Relaxed structures from a DFT study of gaseous Si(SiH3)3; name: tris(silyl)silicon

They can include metastable forms and fragments. An ion may have rearranged or come apart. Learned potentials proposed many of the starting structures.

The neutral form of Si(SiH3)3 (9 H and 4 Si atoms, doublet), relaxed in ωB97X-D3(BJ):
13
pbc="F F F"
Si -0.225 -0.38 -0.312
Si 1.818 -1.315 0.224
H 2.619 -0.413 1.098
H 2.594 -1.574 -1.017
H 1.609 -2.599 0.945
Si -1.724 -0.207 1.437
H -1.282 0.805 2.437
H -3.057 0.2 0.918
H -1.848 -1.52 2.124
Si -0.139 1.447 -1.724
H 0.465 2.63 -1.05
H -1.513 1.808 -2.161
H 0.683 1.119 -2.919

The cation of Si(SiH3)3 (9 H and 4 Si atoms, charge +1, singlet), relaxed in ωB97X-D3(BJ):
13
pbc="F F F"
Si -0.073 -0.116 -0.098
Si 1.9 -1.332 0.248
H 2.623 -0.393 1.145
H 2.574 -1.503 -1.056
H 1.546 -2.599 0.921
Si -1.795 -0.239 1.488
H -1.333 0.797 2.448
H -3.061 0.13 0.822
H -1.786 -1.597 2.07
Si -0.157 1.488 -1.804
H 0.497 2.632 -1.117
H -1.575 1.752 -2.125
H 0.64 0.981 -2.941

The anion of Si(SiH3)3 (9 H and 4 Si atoms, charge -1, singlet), relaxed in ωB97X-D3(BJ):
13
pbc="F F F"
Si -1.101 -0.931 -0.211
Si 1.134 -1.535 -0.02
H 2.146 -0.441 0.179
H 1.647 -2.284 -1.219
H 1.394 -2.477 1.124
Si -0.891 0.492 1.614
H 0.323 1.376 1.683
H -2.042 1.452 1.747
H -0.882 -0.235 2.931
Si -0.528 0.802 -1.649
H 0.631 1.681 -1.267
H -1.653 1.773 -1.882
H -0.177 0.327 -3.033
